Relaxed structures from a DFT study of these cases:
- an O vacancy with added N near the interface of amorphous HfO2 on amorphous InGa3Zn2O8
- an O vacancy near the interface of amorphous HfO2 on amorphous InGa3Zn2O8

They can include metastable forms and reference structures, such as a clean host or a free molecule. Learned potentials proposed many of the starting structures, and made any amorphous part.

A periodic cell (Ga30Hf40In10NO159Zn20, net moment 1 μB), relaxed in HSE06:
260
Lattice="11 0 0 0 11 0 0 0 25.96" pbc="T T T"
O 6.32 8.344 0.006
Ga 0.896 4.837 0.174
O 0.661 1.325 0.398
Ga 1.828 9.34 0.563
O 4.544 5.736 0.729
O 4.31 10.973 0.665
O 0.545 8.043 0.825
O 10.29 5.827 0.946
O 3.471 8.444 0.903
Zn 4.775 1.879 0.992
In 9.773 2.42 1.113
O 7.716 9.947 1.307
Zn 7.301 0.834 1.703
O 1.849 5.487 1.665
O 7.205 5.839 1.713
Zn 7.092 7.948 1.796
In 9.79 9.795 1.84
O 1.047 10.344 1.951
Ga 1.42 1.267 2.15
O 6.231 2.606 2.143
Zn 5.72 4.565 2.079
Ga 4.512 9.761 2.096
O 3.168 2.008 2.195
Ga 0.53 6.75 2.261
O 0.608 3.001 2.409
In 3.485 6.751 2.438
O 9.041 7.775 2.351
O 9.36 0.839 2.483
Ga 8.917 5.594 2.534
O 8.921 3.707 2.557
Zn 2.635 3.826 2.707
O 5.23 8.065 2.866
O 5.784 0.037 2.991
O 1.739 7.829 3.141
O 4.239 4.907 3.372
O 10.614 5.772 3.547
O 3.349 10.149 3.472
Zn 7.563 2.859 3.619
Zn 4.057 0.989 3.715
Ga 1.519 9.631 3.735
Ga 0.176 4.049 3.895
O 10.305 9.623 3.986
O 1.182 0.728 4.089
O 8.208 6.037 4.297
In 10.096 0.771 4.513
In 9.057 7.945 4.498
Ga 6.755 10.631 4.475
O 1.91 4.265 4.569
Ga 5.442 7.863 4.719
O 7.099 8.866 4.682
O 3.486 6.897 4.896
O 8.031 0.942 4.951
O 10.264 2.942 5.043
O 6.613 3.561 5.089
Ga 3.468 5.054 5.161
O 3.693 1.93 5.294
Ga 7.231 5.185 5.549
O 1.62 9.283 5.591
O 5.913 6.428 5.722
O 5.877 0.209 5.984
In 1.912 1.219 6.032
Ga 2.772 8.016 6.146
Zn 5.073 2.899 6.162
O 4.584 8.68 6.352
O 9.736 7.887 6.457
O 10.808 0.302 6.565
Zn 0.028 9.298 6.704
Ga 7.444 1.082 6.771
Ga 10.462 3.384 6.809
O 4.08 4.522 6.835
Ga 4.75 10.362 7.129
O 1.059 2.612 7.326
O 10.551 5.129 7.296
O 7.955 5.181 7.27
Zn 5.671 7.217 7.423
O 3.035 10.984 7.406
O 6.317 2.312 7.567
O 9.092 2.314 7.566
Ga 9.129 6.603 7.623
O 2.056 7.426 7.728
O 8.303 10.743 7.792
Ga 9.908 0.635 8.192
O 7.406 7.636 8.247
Zn 0.93 5.891 8.284
O 5.779 10.388 8.632
In 7.696 3.598 8.662
O 0.428 9.791 8.676
Ga 4.215 4.667 8.769
O 4.546 6.646 8.893
Ga 7.453 9.403 8.875
Ga 2.214 10.332 8.928
Zn 1.78 2.647 9.037
Zn 5.457 1.55 9.188
O 3.771 2.887 9.18
O 10.201 6.888 9.213
Ga 2.854 7.386 9.473
O 6.023 4.632 9.564
O 2.366 5.467 9.611
O 3.465 9.172 9.624
O 1.963 0.781 9.987
O 9.904 0.969 10.016
Ga 10.737 8.682 10.026
O 7.189 2.035 10.061
O 8.959 9.291 10.139
In 6.313 6.64 10.208
O 8.868 4.162 10.428
O 6.433 8.83 10.503
O 1.342 7.829 10.627
O 1.069 3.157 10.746
Ga 9.545 5.87 10.675
Ga 4.881 9.902 10.695
O 4.824 0.726 10.787
Ga 8.322 0.939 11.009
Zn 0.48 0.45 11.13
In 3.306 2 11.25
O 8.135 6.846 11.192
Ga 1.799 4.796 11.396
Zn 7.202 3.467 11.507
O 3.483 4.027 11.73
O 10.967 5.366 11.702
Ga 7.966 8.783 11.7
O 5.04 6.723 11.859
O 0.099 9.605 11.876
In 10.237 3.177 12.047
O 7.73 10.668 12.197
O 4.578 9.458 12.435
O 8.322 2.116 12.482
Ga 4.672 5.106 12.52
Ga 1.137 8.054 12.525
O 10.894 1.278 12.781
O 2.719 0.962 12.938
O 6.2 4.176 12.885
O 2.108 6.345 12.86
Zn 5.692 8.081 13.205
O 1.194 3.712 13.326
O 7.609 8.232 13.405
O 10.595 7.432 13.456
Zn 10.361 10.416 13.475
Zn 3.485 10.289 13.672
O 9.638 4.271 13.8
Hf 0.245 5.54 13.885
Hf 7.37 0.764 14.052
Hf 1.415 1.91 14.115
O 2.121 8.665 14.082
O 4.336 5.268 14.385
O 5.66 1.98 14.472
Zn 8.89 7.393 14.58
Hf 3.187 6.94 14.723
O 8.916 10.648 14.737
Hf 5.789 3.971 14.937
O 4.912 7.987 14.978
O 0.557 10.933 15.099
O 8.336 2.101 15.336
O 6.128 10.649 15.294
O 1.665 5.691 15.382
O 2.8 2.375 15.534
O 0.056 2.382 15.627
O 7.324 4.979 15.627
O 3.343 10.648 15.582
O 10.089 5.917 15.651
Hf 9.252 3.969 15.819
Hf 9.851 0.854 16.108
Hf 4.622 1.167 16.087
Hf 1.623 9.53 16.149
O 7.899 7.744 16.272
Hf 6.153 8.904 16.459
O 2.691 7.701 16.604
O 5.131 3.39 16.717
O 0.001 8.142 16.685
O 0.011 4.146 17.125
Hf 0.71 6.242 17.095
Hf 1.794 3.007 17.193
O 5.46 7.177 17.495
O 10.166 10.421 17.516
O 5.912 1.109 17.631
Hf 7.08 5.861 17.633
O 8.522 4.362 17.687
Hf 9.206 8.549 17.754
O 7.547 9.748 17.844
O 3.427 1.855 17.946
O 9.459 1.868 17.885
O 2.179 10.073 17.923
O 2.221 4.826 18.031
O 5.01 9.625 18.043
Hf 3.691 8.06 18.437
O 0.96 1.754 18.54
Hf 5.259 2.8 18.741
O 8.332 6.93 18.726
Hf 10.053 3.668 18.923
O 10.779 5.777 18.936
O 1.663 7.503 18.989
N 5.987 4.874 19.151
Hf 6.42 10.905 19.231
Hf 2.679 0.482 19.344
Hf 10.094 0.463 19.25
O 10.178 8.474 19.547
O 3.836 6.451 19.665
O 6.917 2.126 19.775
Hf 1.792 5.616 19.931
O 4.643 0.907 20.004
O 3.25 9.408 20.116
O 8.385 10.803 20.125
O 8.819 4.542 20.241
O 0.78 10.807 20.203
O 0.727 3.891 20.327
O 4.224 3.418 20.414
O 9.836 2.108 20.494
Hf 9.504 6.494 20.471
Hf 0.998 8.782 20.525
O 6.173 9.732 20.958
O 2.376 1.625 21.136
Hf 4.789 5.302 21.105
Hf 7.679 3.182 21.299
O 0.438 6.801 21.282
O 8.098 7.677 21.329
Hf 0.567 2.286 21.552
O 2.681 5.576 21.741
Hf 8.136 9.617 21.815
O 6.678 4.869 21.876
Hf 4.395 9.027 21.875
O 10.302 9.461 21.948
Hf 4.247 1.994 21.978
O 5.327 7.157 21.999
O 2.312 8.424 22.166
O 6.272 2.116 22.506
O 9.158 5.673 22.46
O 4.244 10.948 22.526
O 4.281 3.938 22.879
Hf 7.249 6.646 22.918
O 8.737 2.78 22.981
O 0.494 3.458 23.144
Hf 1.665 6.748 23.074
O 0.449 0.919 23.244
O 7.228 8.672 23.486
O 8.694 10.727 23.505
Hf 10.691 10.131 23.755
Hf 9.669 4.372 23.896
O 3.187 1.694 24.03
O 0.355 8.187 23.976
O 4.309 8.908 24.017
Hf 7.127 2.187 24.424
O 5.816 5.937 24.444
O 3.134 6.338 24.405
O 0.337 5.775 24.512
Hf 3.948 10.848 24.56
O 6.106 0.288 24.701
Hf 1.294 2.163 24.678
Hf 4.167 4.457 24.748
O 8.512 6.55 24.708
O 8.028 3.934 25.047
O 1.949 10.279 24.969
Hf 7.515 9.913 25.142
O 5.434 2.987 25.404
Hf 10.214 7.34 25.396
Hf 4.657 7.431 25.353
O 10.693 3.483 25.544
O 2.354 3.811 25.458
O 9.621 9.389 25.515
Zn 7.227 5.498 25.805
O 8.239 1.305 25.909

A periodic cell (Ga30Hf40In10NO159Zn20, charge -1), relaxed in HSE06:
260
Lattice="11 0 0 0 11 0 0 0 25.96" pbc="T T T"
O 6.197 8.481 0.034
Ga 0.842 4.871 0.142
O 0.614 1.364 0.399
Ga 1.767 9.392 0.556
O 4.281 0.015 0.662
O 4.471 5.785 0.769
O 10.246 5.872 0.927
O 0.423 8.147 0.861
O 3.392 8.488 0.924
Zn 4.753 1.92 0.96
In 9.731 2.461 1.08
O 7.713 9.992 1.29
O 1.79 5.534 1.642
Zn 7.279 0.876 1.672
O 7.157 5.87 1.698
Zn 7.052 7.989 1.753
In 9.773 9.817 1.813
O 1.034 10.401 1.96
Ga 1.389 1.314 2.14
O 6.193 2.646 2.133
Zn 5.662 4.607 2.051
Ga 4.478 9.791 2.081
O 3.138 2.049 2.178
Ga 0.481 6.792 2.244
O 0.575 3.044 2.399
O 8.975 7.796 2.357
O 9.337 0.88 2.463
O 8.898 3.755 2.539
Ga 8.871 5.646 2.52
In 3.436 6.781 2.459
Zn 2.583 3.868 2.682
O 5.192 8.094 2.865
O 5.764 0.068 2.97
O 1.693 7.861 3.14
O 4.195 4.913 3.373
O 10.572 5.816 3.536
O 3.332 10.186 3.477
Zn 7.524 2.921 3.586
Zn 4.04 1.034 3.689
Ga 1.5 9.669 3.725
Ga 0.125 4.088 3.88
O 10.274 9.651 3.969
O 1.156 0.769 4.09
O 8.173 6.057 4.3
In 10.07 0.801 4.49
In 9.025 7.97 4.491
Ga 6.731 10.657 4.451
O 1.859 4.291 4.564
Ga 5.427 7.882 4.707
O 7.072 8.893 4.689
O 8.017 0.948 4.948
O 3.45 6.901 4.88
O 10.223 2.974 5.032
O 6.603 3.57 5.095
Ga 3.43 5.055 5.154
O 3.675 1.97 5.276
Ga 7.207 5.2 5.556
O 1.594 9.304 5.58
O 5.883 6.443 5.715
O 5.848 0.24 5.959
In 1.896 1.257 6.016
Ga 2.741 8.028 6.12
Zn 5.06 2.913 6.165
O 4.554 8.693 6.331
O 9.717 7.904 6.446
O 10.79 0.331 6.562
Zn 10.996 9.328 6.682
Ga 7.425 1.093 6.753
Ga 10.435 3.405 6.797
O 4.055 4.534 6.827
Ga 4.727 10.378 7.097
O 1.039 2.644 7.314
O 7.941 5.187 7.272
O 10.534 5.15 7.281
O 3.015 0.005 7.379
Zn 5.646 7.237 7.414
O 6.312 2.318 7.568
O 9.082 2.337 7.577
Ga 9.114 6.616 7.614
O 2.042 7.422 7.703
O 8.291 10.767 7.783
Ga 9.893 0.661 8.19
O 7.399 7.649 8.212
Zn 0.919 5.893 8.274
O 5.771 10.39 8.588
In 7.676 3.606 8.681
O 0.412 9.787 8.658
Ga 4.195 4.668 8.763
Ga 7.438 9.411 8.841
O 4.538 6.664 8.889
Ga 2.195 10.336 8.893
Zn 1.772 2.655 9.018
O 3.765 2.87 9.142
Zn 5.47 1.534 9.179
O 10.195 6.889 9.208
Ga 2.844 7.388 9.439
O 5.997 4.64 9.534
O 2.369 5.455 9.585
O 3.448 9.176 9.58
O 1.945 0.776 9.962
O 9.9 0.983 10.023
Ga 10.721 8.682 10.009
O 7.17 2.057 10.098
O 8.942 9.317 10.111
In 6.312 6.631 10.192
O 8.853 4.156 10.44
O 6.418 8.825 10.463
O 1.338 7.813 10.595
Ga 9.553 5.856 10.678
Ga 4.86 9.877 10.674
O 4.815 0.694 10.756
O 1.129 3.146 10.759
Ga 8.307 0.937 11.009
Zn 0.48 0.437 11.127
O 8.143 6.853 11.147
In 3.311 1.996 11.198
Ga 1.847 4.806 11.407
Zn 7.268 3.47 11.594
O 3.539 4.016 11.68
O 10.97 5.309 11.691
Ga 7.947 8.81 11.661
O 0.089 9.584 11.835
O 5.106 6.646 11.882
In 10.307 3.131 12.055
O 7.679 10.686 12.193
O 4.535 9.357 12.385
O 8.4 2.09 12.494
Ga 4.735 5.031 12.545
Ga 1.143 8.015 12.486
O 0.028 1.277 12.819
O 2.11 6.3 12.807
O 2.845 0.941 12.915
O 6.206 4.06 12.992
Zn 5.71 8.043 13.195
O 1.293 3.706 13.341
O 7.615 8.233 13.343
O 10.604 7.391 13.402
Zn 10.41 10.404 13.462
Zn 3.464 10.206 13.627
O 9.729 4.177 13.822
Hf 0.26 5.506 13.882
O 2.123 8.596 14.035
Hf 7.428 0.782 14.104
Hf 1.611 1.932 14.111
O 4.304 5.232 14.38
Zn 8.941 7.468 14.522
Hf 3.191 6.915 14.71
O 8.947 10.667 14.712
O 5.764 2.005 14.753
O 4.939 7.914 14.97
O 0.544 10.755 15.049
Hf 5.723 3.994 15.095
O 8.507 2.108 15.333
O 6.147 10.585 15.269
O 1.672 5.676 15.363
O 3.083 2.455 15.485
O 3.293 10.571 15.515
O 7.339 4.99 15.558
O 10.087 5.926 15.617
O 0.466 2.146 15.771
Hf 9.122 4.079 15.821
Hf 9.971 0.829 16.099
Hf 4.622 0.945 16.132
O 7.995 7.916 16.132
Hf 1.579 9.431 16.162
Hf 6.182 8.816 16.443
O 2.736 7.67 16.593
O 0.015 8.079 16.72
O 5.418 3.958 17.09
O 10.977 4.092 17.053
Hf 0.689 6.171 17.094
Hf 1.86 2.971 17.152
O 10.104 10.356 17.481
O 5.953 1.191 17.615
O 5.512 7.16 17.592
O 8.465 4.26 17.748
Hf 9.135 8.463 17.75
O 3.495 1.824 17.862
O 9.555 1.815 17.866
O 4.93 9.697 17.886
O 7.482 9.651 17.917
O 2.141 10.078 17.891
O 2.196 4.814 18
Hf 6.818 5.523 17.977
Hf 3.711 8.044 18.439
O 1.071 1.776 18.564
O 8.263 6.827 18.709
Hf 5.265 2.814 18.862
Hf 10.1 3.627 18.911
O 10.78 5.738 18.924
O 1.684 7.482 18.981
Hf 10.076 0.391 19.239
Hf 6.409 10.926 19.211
Hf 2.669 0.482 19.307
O 10.158 8.413 19.546
N 6.198 4.607 19.642
O 3.854 6.418 19.67
O 6.907 1.99 19.809
Hf 1.815 5.594 19.93
O 4.606 0.922 19.989
O 3.274 9.388 20.08
O 0.777 10.747 20.148
O 8.372 10.769 20.092
O 0.776 3.87 20.323
O 9.921 2.041 20.421
O 4.058 3.426 20.433
O 8.967 4.505 20.35
Hf 9.471 6.513 20.465
Hf 0.987 8.748 20.489
O 6.13 9.753 20.917
O 2.343 1.519 21.148
Hf 7.464 3.383 21.159
Hf 4.775 5.294 21.187
O 0.418 6.788 21.268
O 8.057 7.705 21.341
Hf 0.569 2.264 21.518
O 2.654 5.615 21.762
Hf 8.085 9.651 21.798
Hf 4.372 9.049 21.867
O 10.249 9.48 21.93
Hf 4.176 2.006 21.997
O 5.277 7.197 22.009
O 2.275 8.454 22.142
O 6.611 4.948 22.165
O 6.176 2.189 22.472
O 4.239 10.966 22.535
O 9.134 5.806 22.557
O 8.637 2.854 22.854
O 4.202 3.964 22.906
Hf 7.209 6.737 22.979
O 0.488 3.459 23.114
Hf 1.624 6.783 23.067
O 0.407 0.945 23.245
O 7.092 8.793 23.456
O 8.652 10.777 23.48
Hf 10.642 10.161 23.727
Hf 9.663 4.319 23.773
O 3.153 1.713 24.023
O 0.337 8.231 23.979
O 4.224 8.931 24.022
Hf 7.093 2.269 24.346
O 3.067 6.374 24.431
O 0.281 5.81 24.494
O 5.746 6.011 24.514
Hf 3.925 10.871 24.557
O 6.072 0.366 24.691
Hf 1.263 2.178 24.672
Hf 4.12 4.514 24.763
O 8.359 6.823 24.805
O 8.034 4.006 24.986
O 1.913 10.339 24.975
Hf 7.477 9.979 25.119
O 5.417 3.06 25.396
Hf 10.164 7.377 25.372
Hf 4.585 7.484 25.379
O 10.654 3.51 25.502
O 2.314 3.833 25.465
O 9.589 9.458 25.482
Zn 7.222 5.528 25.788
O 8.191 1.384 25.875

A periodic cell (Ga30Hf40In10O160Zn20), relaxed in r2SCAN:
260
Lattice="11 0 0 0 11 0 0 0 25.96" pbc="T T T"
Ga 0.898 4.81 0.191
O 0.637 1.297 0.367
Ga 1.835 9.332 0.518
O 4.288 10.953 0.617
O 4.516 5.726 0.73
O 0.574 8.008 0.795
O 3.47 8.421 0.861
Zn 4.773 1.841 0.958
O 10.301 5.798 0.952
In 9.737 2.411 1.077
O 7.709 9.91 1.343
Zn 7.289 0.815 1.728
O 1.847 5.465 1.685
O 7.19 5.839 1.733
Zn 7.086 7.93 1.774
In 9.802 9.784 1.826
O 1.048 10.326 1.919
Ga 4.509 9.743 2.047
Ga 1.411 1.261 2.115
O 6.211 2.601 2.122
Zn 5.697 4.554 2.068
O 3.166 1.994 2.164
Ga 0.524 6.742 2.265
O 9.063 7.742 2.329
O 0.596 2.997 2.377
In 3.483 6.744 2.418
O 9.344 0.836 2.459
O 8.897 3.695 2.539
Ga 8.915 5.583 2.538
Zn 2.653 3.807 2.699
O 5.233 8.055 2.845
O 5.779 0.033 2.967
O 1.727 7.826 3.146
O 4.247 4.885 3.377
O 3.358 10.134 3.446
Zn 7.539 2.855 3.602
O 10.611 5.763 3.561
Zn 4.062 0.978 3.685
Ga 1.524 9.633 3.716
Ga 0.188 4.037 3.879
O 10.307 9.621 3.981
O 1.182 0.724 4.051
O 8.199 6.025 4.297
In 10.089 0.779 4.492
In 9.06 7.935 4.486
Ga 6.747 10.622 4.459
O 1.917 4.228 4.569
Ga 5.434 7.857 4.7
O 7.097 8.857 4.682
O 8.022 0.949 4.924
O 3.475 6.886 4.879
O 10.252 2.942 5.025
O 6.61 3.537 5.092
Ga 3.475 5.038 5.158
O 3.697 1.935 5.254
Ga 7.217 5.171 5.544
O 1.629 9.305 5.583
O 5.896 6.416 5.71
O 5.873 0.215 5.969
In 1.908 1.229 6.003
Ga 2.761 8.009 6.129
Zn 5.064 2.881 6.156
O 4.576 8.677 6.342
O 10.817 0.314 6.544
O 9.74 7.891 6.452
Zn 0.02 9.308 6.67
Ga 7.453 1.092 6.752
Ga 10.452 3.385 6.794
O 4.082 4.508 6.837
Ga 4.741 10.367 7.111
O 1.064 2.638 7.305
O 10.535 5.132 7.294
O 7.935 5.184 7.269
O 3.033 0.009 7.393
Zn 5.663 7.22 7.405
O 6.311 2.309 7.561
O 9.092 2.302 7.555
Ga 9.121 6.606 7.615
O 2.033 7.427 7.714
O 8.312 10.742 7.774
Ga 9.928 0.615 8.198
O 7.403 7.639 8.232
Zn 0.927 5.875 8.276
O 5.773 10.399 8.619
In 7.699 3.593 8.656
O 0.389 9.821 8.655
Ga 4.214 4.658 8.769
O 4.548 6.642 8.875
Ga 7.446 9.414 8.856
Ga 2.196 10.333 8.897
Zn 1.769 2.652 9.016
Zn 5.456 1.534 9.17
O 3.768 2.868 9.155
O 10.204 6.901 9.203
Ga 2.852 7.385 9.452
O 6.02 4.611 9.589
O 2.365 5.467 9.601
O 3.463 9.172 9.569
O 1.949 0.773 9.97
O 9.906 1.002 10.029
Ga 10.719 8.694 10.012
O 7.179 2.038 10.062
O 8.945 9.325 10.129
In 6.328 6.64 10.183
O 8.868 4.164 10.43
O 6.426 8.833 10.487
O 1.337 7.847 10.606
O 1.118 3.145 10.749
Ga 9.556 5.877 10.671
Ga 4.867 9.897 10.664
O 4.838 0.721 10.786
Ga 8.306 0.933 11.007
Zn 0.485 0.457 11.138
In 3.303 2.002 11.217
O 8.148 6.858 11.19
Ga 1.829 4.805 11.404
Zn 7.184 3.48 11.501
O 3.523 4.034 11.698
O 10.979 5.344 11.685
Ga 7.954 8.803 11.692
O 5.057 6.707 11.844
O 0.079 9.618 11.863
In 10.245 3.166 12.009
O 7.701 10.682 12.209
O 4.51 9.399 12.384
O 8.311 2.122 12.488
Ga 4.707 5.094 12.522
Ga 1.129 8.058 12.5
O 10.93 1.303 12.8
O 2.105 6.342 12.844
O 2.768 0.948 12.928
O 6.222 4.152 12.935
Zn 5.675 8.074 13.175
O 1.258 3.723 13.324
O 10.581 7.421 13.412
O 7.582 8.244 13.387
Zn 10.338 10.428 13.458
Zn 3.455 10.243 13.638
O 9.687 4.239 13.794
Hf 0.256 5.537 13.874
Hf 7.381 0.838 14.068
Hf 1.498 1.935 14.103
O 2.091 8.646 14.068
O 4.311 5.277 14.377
Zn 8.893 7.425 14.538
O 5.676 2.05 14.683
Hf 3.17 6.951 14.732
O 8.896 10.708 14.726
Hf 5.773 4.049 15.005
O 4.895 7.994 14.952
O 0.525 10.874 15.05
O 8.408 2.169 15.32
O 6.102 10.654 15.261
O 1.665 5.654 15.393
O 2.942 2.415 15.515
O 7.355 5.11 15.537
O 3.3 10.584 15.539
O 10.088 5.975 15.621
O 0.274 2.303 15.719
Hf 9.155 4.102 15.796
Hf 9.893 0.887 16.094
Hf 4.577 1.025 16.119
Hf 1.549 9.501 16.14
O 7.916 7.888 16.168
Hf 6.149 8.909 16.41
O 2.648 7.693 16.611
O 10.976 8.146 16.717
O 5.406 3.981 16.979
Hf 1.78 3.032 17.149
O 10.959 4.172 17.106
Hf 0.712 6.272 17.089
O 5.42 7.251 17.494
O 10.088 10.418 17.486
O 5.928 1.259 17.609
O 8.397 4.32 17.68
Hf 6.824 5.723 17.73
Hf 9.111 8.526 17.744
O 3.47 1.949 17.908
O 9.443 1.862 17.872
O 7.469 9.74 17.895
O 4.922 9.817 17.917
O 2.105 10.14 17.886
O 2.203 4.86 18.102
O 0.982 1.807 18.518
Hf 3.687 8.239 18.469
O 8.202 6.892 18.678
Hf 5.252 2.915 18.779
Hf 9.96 3.658 18.881
O 10.705 5.806 18.903
O 1.733 7.47 19.058
Hf 10.015 0.439 19.241
Hf 6.38 10.991 19.225
Hf 2.631 0.559 19.333
O 5.934 4.939 19.326
O 10.135 8.463 19.531
O 6.897 2.165 19.775
O 4.612 0.986 19.988
Hf 1.595 5.545 19.959
O 4.283 7.201 20.047
O 3.125 9.591 20.091
O 8.328 10.821 20.138
O 8.761 4.557 20.22
O 0.704 10.858 20.21
O 4.216 3.51 20.435
O 0.581 3.885 20.353
Hf 9.412 6.508 20.446
O 9.759 2.099 20.463
Hf 0.961 8.806 20.515
O 6.128 9.732 20.928
O 2.324 1.697 21.104
Hf 4.815 5.439 21.127
Hf 7.646 3.218 21.31
O 0.362 6.784 21.285
O 8.026 7.671 21.332
Hf 0.478 2.227 21.557
O 2.71 5.673 21.604
Hf 4.36 8.92 21.759
Hf 8.09 9.615 21.826
O 6.652 4.887 21.935
O 10.256 9.45 21.94
Hf 4.206 2.017 21.968
O 2.259 8.426 22.128
O 5.356 7.128 22.288
O 4.175 10.915 22.442
O 6.231 2.124 22.493
O 9.149 5.659 22.453
O 4.233 3.984 22.88
O 8.723 2.78 22.967
Hf 7.27 6.63 23
O 0.48 3.447 23.125
Hf 1.637 6.747 23.056
O 0.419 0.904 23.225
O 7.322 8.651 23.547
O 8.675 10.765 23.497
Hf 10.665 10.118 23.751
Hf 9.659 4.368 23.907
O 3.176 1.697 23.976
O 0.334 8.163 23.951
O 4.277 8.887 23.959
Hf 7.117 2.132 24.396
O 3.124 6.314 24.356
O 0.344 5.757 24.51
O 5.855 5.864 24.529
Hf 3.936 10.816 24.467
O 6.069 0.255 24.632
Hf 1.292 2.149 24.658
Hf 4.167 4.432 24.762
O 8.537 6.427 24.753
O 1.912 10.269 24.913
O 8.066 3.827 25.117
Hf 7.513 9.942 25.175
Hf 4.665 7.416 25.29
O 5.437 2.939 25.373
Hf 10.216 7.317 25.401
O 10.7 3.464 25.528
O 2.352 3.78 25.475
O 9.618 9.371 25.512
O 8.194 1.187 25.89
Zn 7.234 5.378 25.859
O 6.291 8.367 25.955
